Relaxed structures from a DFT study of an N dangling bond (backed by two Si) near the interface of Si3N4 on the polar faces of Al0.25Ga0.75N

They can include metastable forms and reference structures, such as a clean host or a free molecule. Learned potentials proposed many of the starting structures, and made any amorphous part.

A reaction's end (Al20Ga55H20N146Si50, net moment 1 μB), relaxed in HSE06:
291
Lattice="11.4786 0 0 -0.4415 11.4701 0 -0.3003 -0.2072 23.7841" pbc="T T T"
H 7.291 10.315 0.021
N 10.198 1.201 0.473
N 0.038 6.632 0.532
N 9.172 4.407 0.669
N 6.994 1.977 0.796
N 3.833 2.717 0.822
N 0.751 3.523 0.834
N 6.096 5.025 0.761
N 2.124 8.9 0.844
N 10.564 9.682 0.827
N 4.306 11.073 0.772
N 8.307 7.373 0.919
N 5.245 8.041 0.913
N 1.637 0.417 0.955
N 3.101 5.806 0.958
N 7.471 10.42 1.007
Ga 8.744 2.498 1.242
Ga 10.141 7.859 1.334
Al 9.252 10.97 1.318
Ga 6.538 0.273 1.424
Ga 3.364 0.896 1.429
Al 0.406 1.679 1.354
Ga 5.688 3.189 1.391
Ga 10.95 4.872 1.389
Ga 7.837 5.574 1.44
Al 4.766 6.267 1.45
Ga 1.788 7.05 1.371
Al 0.84 10.19 1.422
Ga 2.581 4.094 1.452
Ga 6.988 8.63 1.545
Ga 3.901 9.328 1.496
N 9.227 10.937 3.235
N 0.358 1.756 3.27
N 8.792 2.515 3.251
N 10.963 4.846 3.303
N 10.103 7.841 3.293
N 0.862 10.076 3.329
N 6.528 0.204 3.37
N 3.495 0.955 3.378
N 5.663 3.32 3.351
N 2.576 4.054 3.4
N 7.827 5.547 3.364
N 4.828 6.328 3.371
N 1.733 7.112 3.368
N 3.898 9.32 3.42
N 6.949 8.613 3.452
Ga 1.688 0.447 3.913
Ga 10.098 1.242 3.94
Ga 6.998 2.013 3.926
Ga 9.204 4.286 3.949
Al 3.042 5.828 3.916
Ga 10.547 9.647 3.93
Ga 3.905 2.755 3.985
Ga 0.804 3.521 3.96
Al 6.09 5.054 3.971
Ga -0.033 6.607 3.99
Ga 8.331 7.341 3.977
Al 5.216 8.077 4.014
Al 2.14 8.853 3.996
Ga 7.454 10.434 3.97
Ga 4.345 11.143 4.033
N 3 5.841 5.845
N 1.696 0.46 5.887
N 10.097 1.226 5.892
N 6.988 1.957 5.899
N 3.896 2.749 5.928
N 0.776 3.544 5.915
N 9.253 4.299 5.899
N 6.108 5.041 5.857
N -0.031 6.557 5.939
N 8.335 7.359 5.913
N 5.193 8.128 5.893
N 2.165 8.851 5.897
N 10.535 9.65 5.88
N 7.423 10.454 5.921
N 4.369 11.128 5.984
Al 6.548 0.212 6.531
Ga 8.762 2.497 6.511
Ga 5.669 3.257 6.533
Ga 2.571 4.05 6.519
Al 10.984 4.8 6.521
Ga 7.874 5.556 6.496
Ga 4.775 6.318 6.513
Al 1.724 7.092 6.488
Ga 10.114 7.872 6.531
Ga 6.976 8.644 6.505
Al 3.896 9.364 6.523
Ga 0.832 10.145 6.543
Ga 9.21 10.915 6.543
Ga 3.454 0.963 6.562
Ga 0.386 1.737 6.551
N 6.537 0.216 8.436
N 10.993 4.788 8.416
N 7.827 5.552 8.432
N 1.728 7.093 8.378
N 6.946 8.626 8.45
N 3.924 9.329 8.414
N 3.425 0.999 8.524
N 0.417 1.7 8.521
N 8.757 2.5 8.454
N 5.633 3.282 8.492
N 2.614 4.005 8.481
N 4.828 6.313 8.473
N 10.106 7.908 8.472
N 0.846 10.187 8.514
N 9.209 10.912 8.495
Ga 9.2 4.309 9.025
Ga -0.037 6.601 9.021
Ga 8.314 7.358 9.014
Al 5.224 8.087 9.028
Ga 10.089 1.234 9.104
Ga 6.981 1.997 9.095
Al 3.899 2.755 9.105
Ga 0.845 3.513 9.127
Al 6.107 5.031 9.052
Ga 3.023 5.813 9.089
Ga 2.154 8.856 9.105
Ga 7.424 10.41 9.09
Ga 4.312 11.133 9.069
Al 1.716 0.451 9.159
Ga 10.56 9.691 9.186
N 9.197 4.313 10.948
N 6.128 4.998 10.947
N -0.016 6.641 10.945
N 8.343 7.38 10.922
N 5.212 8.081 10.916
N 10.07 1.293 11.046
N 3.906 2.762 11.006
N 2.967 5.841 11.036
N 4.265 11.046 11.011
N 1.678 0.446 11.074
N 7.04 1.98 11.069
N 0.823 3.495 11.126
N 2.177 8.805 11.073
N 7.423 10.415 11.056
N 10.556 9.751 11.204
Ga 10.971 4.864 11.521
Ga 6.456 0.172 11.615
Al 0.355 1.704 11.641
Al 8.793 2.579 11.573
Ga 5.671 3.226 11.631
Ga 7.863 5.618 11.579
Ga 4.784 6.269 11.56
Ga 10.099 7.898 11.599
Ga 6.983 8.595 11.562
Al 3.925 9.262 11.596
Ga 3.461 0.961 11.713
Al 1.67 7.071 11.673
Ga 2.609 4.056 11.78
Ga 9.132 11.025 11.751
Ga 0.941 10.118 11.857
H 0.245 1.499 13.221
H 3.609 1.095 13.285
N 8.972 2.944 13.376
N 10.801 5.205 13.446
N 6.979 8.276 13.449
N 6.082 0.055 13.458
N 8.081 5.764 13.493
N 5.016 6.104 13.46
N 1.392 7.158 13.546
N 9.989 7.814 13.492
N 4.058 8.688 13.551
N 2.959 4.291 13.657
N 9.041 -0.006 13.793
N 5.591 3.151 13.758
N 1.574 9.833 13.815
H -0.014 4.539 13.869
Si 9.163 4.566 13.923
H 4.267 9.623 13.934
H 6.558 3.434 13.956
Si 8.394 7.407 14.002
Si 5.489 7.616 14.04
Si -0.216 6.843 14.11
Si 4.556 4.657 14.225
H 0.456 2.654 14.298
Si 2.383 8.349 14.311
H 9.333 10.964 14.344
Si 5.694 1.406 14.515
Si 6.974 11.201 14.485
Si 8.881 1.722 14.557
N 0.556 3.402 14.993
Si 2.168 3.925 15.114
Si 0.9 10.599 15.113
N 7.326 1.388 15.151
N 1.535 0.798 15.393
N 10.676 10.651 15.534
N 9.215 4.318 15.588
N 3.339 2.752 15.699
N 8.463 7.855 15.709
N 10.126 1.841 15.765
N 5.689 7.659 15.751
N 6.599 10.183 15.783
N 4.722 0.577 15.852
N -0.387 6.794 15.863
Si 10.627 3.465 16.02
N 4.698 4.827 15.961
N 2.81 8.055 16.003
Si -0.088 0.804 16.143
Si 3.011 1.202 16.173
H 9.04 5.1 16.201
N 1.944 5.265 16.251
Si 7.037 8.591 16.287
Si 9.804 7.584 16.743
Si 4.374 7.944 16.741
N 1.281 10.017 16.75
Si 4.485 3.331 16.836
Si 5.307 10.881 16.791
Si 0.487 5.757 17.005
Si 3.436 5.409 17.06
Si -0.367 10.194 17.152
Si 2.513 9.17 17.448
N 4.245 9.599 17.358
N 11.068 4.22 17.464
N 5.492 2.252 17.64
H 6.806 6.06 17.689
N 2.548 1.375 17.807
N 10.294 8.914 17.79
N -0.146 0.308 17.865
N 9.399 6.435 17.936
N 4.05 6.721 17.95
N 6.872 0.104 18.036
N 7.081 8.764 18.006
N 3.478 4.025 18.071
H 1.912 0.677 18.163
H 8.776 2.134 18.441
N 0.597 6.751 18.441
Si 7.928 6.001 18.64
Si 7.383 10.346 18.739
Si 2.65 2.747 18.814
Si 10.059 3.891 18.901
Si 5.922 1.232 18.986
N 9.643 2.208 18.967
N 8.349 4.435 19.184
Si 10.56 6.518 19.224
N 2.112 8.849 19.184
Si 10.362 0.688 19.28
N 8.981 10.669 19.363
Si 10.111 9.297 19.491
Si 6.494 8.124 19.57
Si 4.261 6.294 19.67
N 4.976 -0.052 19.817
N 1.249 3.036 19.813
Si 1.596 7.27 19.788
N 10.914 4.987 19.931
N 5.41 4.925 20.02
N 3.718 2.338 20.067
N 6.354 2.513 20.132
N 2.555 5.868 20.126
N 7.491 6.859 20.098
N 4.887 7.935 20.12
N 9.887 7.776 20.168
N 6.637 9.752 20.172
Si 7.091 4.071 20.27
N 2.133 0.316 20.369
N -0.025 9.886 20.442
Si 1.719 10.065 20.427
Si 1.103 4.66 20.467
Si 4.865 3.389 20.594
Si 3.762 0.75 20.658
Si 4.777 9.745 20.657
Si 1.125 1.604 20.905
N 10.984 0.934 20.997
H -0.383 10.701 20.952
Si 8.685 7.371 21.319
N 0.687 7.364 21.4
H 0.144 8.225 21.352
N 3.14 9.885 21.523
Si 7.259 10.088 21.77
N 8.37 0.274 22.025
N 7.348 4.299 22.013
N 0.763 4.83 22.181
N 9.536 6.027 22.212
N 8.193 8.737 22.177
N 4.07 0.937 22.336
N 4.527 3.643 22.266
N 5.53 10.148 22.256
H 7.575 0.805 22.397
Si 9.811 1.251 22.376
N 1.664 2.302 22.392
N 10.108 3.03 22.379
H 5.492 6.136 22.389
Si -0.176 6.24 22.493
Si 8.956 4.397 22.678
Si 5.774 4.743 22.79
Si 4.05 10.827 22.807
Si 3.425 2.416 22.881
Si 0.366 3.349 22.895
H 1.893 8.682 23.608
H 10.217 9.458 23.589
H 7.954 7.331 23.694
H 4.975 7.888 23.678
